Relaxed point defects in MoPt3Si4 (Pnma)

Each is one defect in a periodic cell, named by the atoms that it adds and removes. Nearby atoms may have rearranged, and its site needn't be the most stable one. Unless it was free, the lattice is the bulk crystal's, which may come from another functional.

One interstitial O atom (Mo16OPt48Si64), relaxed in PBEsol with the lattice free:
129
Lattice="5.4649 0.0441 24.3894 -0.0411 7.0289 24.4113 -0.0927 0.08 48.7998" pbc="T T T"
Mo 0.011 0.906 5.143
Pt -0.013 0.903 8.067
Si 0.953 0.903 11.725
Si 0.902 0.895 17.693
Si 0.963 0.891 20.81
Si 0.96 4.39 20.818
Pt 2.733 0.923 22.546
Pt -0.028 0.863 23.18
Pt -0.022 4.397 23.206
Si 1.734 2.665 23.876
Si 3.736 0.935 24.855
Pt 0.002 2.649 25.552
Pt -0.016 6.135 25.584
Pt 2.746 2.733 26.214
Si 1.156 0.86 26.692
Si 0.792 4.392 27.1
Pt 2.718 0.966 28.558
Pt 2.674 4.403 28.567
Mo -0.05 1.004 29.658
Si 1.727 2.688 29.945
Si 1.747 6.181 29.95
Si 4.491 2.684 31.086
Mo 2.681 0.947 31.495
Mo 2.703 4.437 31.491
Pt -0.061 0.945 32.519
Pt -0.055 4.464 32.491
Si 1.675 2.7 33.058
Si 1.694 6.193 33.06
Si 3.556 0.948 33.928
Si 3.561 4.439 33.937
Pt 5.429 2.688 34.773
Pt 2.678 2.692 35.434
Pt 2.679 6.183 35.444
Si 0.901 0.942 36.121
Si 0.907 4.443 36.133
Si 4.445 2.688 37.075
Pt 2.671 0.942 37.764
Pt 2.676 4.436 37.774
Pt 5.431 0.943 38.414
Si 1.797 2.685 39.265
Si 1.798 6.182 39.273
Si 3.667 0.939 40.144
Si 3.667 4.431 40.152
Pt 5.411 2.688 40.725
Mo 2.654 2.681 41.716
Mo 2.655 6.175 41.723
Si 0.858 0.927 42.085
Si 0.858 4.426 42.092
Si 3.618 0.93 43.26
Si 3.611 4.427 43.275
Mo 5.411 2.684 43.641
Pt 2.666 2.669 44.637
Pt 2.663 6.176 44.648
Si 0.928 0.926 45.211
Si 0.924 4.407 45.203
Si 4.567 2.673 46.101
Si 4.564 6.178 46.099
Pt 2.704 4.406 46.948
Pt 2.686 0.922 46.961
Pt -0.07 4.306 47.508
Pt -0.073 0.917 47.605
Si 1.754 6.158 48.241
Si 1.726 2.659 48.316
Si 3.689 4.405 49.249
Si 3.724 0.914 49.28
Pt -0.031 5.989 49.741
Pt -0.056 2.673 49.958
Pt 2.708 2.683 50.629
Pt 2.715 6.185 50.598
Si 0.795 0.949 51.475
Si 0.771 4.451 51.465
O 5.393 0.404 52.073
Si 4.342 2.791 52.441
Si 4.427 6.238 52.374
Pt 2.64 4.507 52.946
Pt 2.656 0.955 52.972
Mo -0.097 4.461 53.962
Mo 5.407 4.514 53.954
Si 1.716 2.728 54.315
Si 1.69 6.24 54.339
Si 4.463 2.761 55.549
Si 4.44 6.243 55.498
Mo 2.663 0.985 55.889
Mo 2.649 4.484 55.884
Pt -0.103 4.469 56.874
Si 1.637 2.728 57.45
Si 1.633 6.22 57.464
Si 3.5 0.986 58.344
Si 3.508 4.487 58.338
Pt 5.383 2.748 59.191
Pt 5.386 6.237 59.185
Pt 2.631 2.737 59.834
Pt 2.633 6.23 59.84
Si 0.859 4.471 60.528
Si 4.399 2.733 61.482
Si 4.401 6.228 61.483
Pt 2.626 0.983 62.166
Pt 2.628 4.477 62.171
Pt 5.385 0.976 62.812
Pt 5.388 4.48 62.819
Si 1.749 2.727 63.667
Si 1.751 6.22 63.671
Si 3.621 0.975 64.545
Si 3.623 4.473 64.549
Pt 5.366 2.724 65.115
Pt 5.368 6.221 65.127
Mo 2.61 2.724 66.113
Mo 2.613 6.214 66.119
Si 0.814 4.467 66.505
Si 3.561 0.971 67.661
Si 3.577 4.467 67.664
Mo 5.366 2.708 68.022
Mo 5.374 6.214 68.042
Pt 2.607 2.727 69.028
Pt 2.621 6.215 69.035
Si 4.515 2.667 70.45
Si 4.523 6.186 70.496
Pt 2.633 4.5 71.346
Si 1.646 6.225 72.721
Si 3.624 4.496 73.606
Pt 2.64 6.238 75.024
Si 4.384 2.762 76.761
Si 4.288 6.151 76.756
Si 4.42 6.27 79.908
Pt 5.337 6.262 83.587
Si 4.356 6.261 85.885
Pt 5.342 4.509 87.219
Pt 5.321 6.254 89.527
Mo 5.319 6.256 92.446
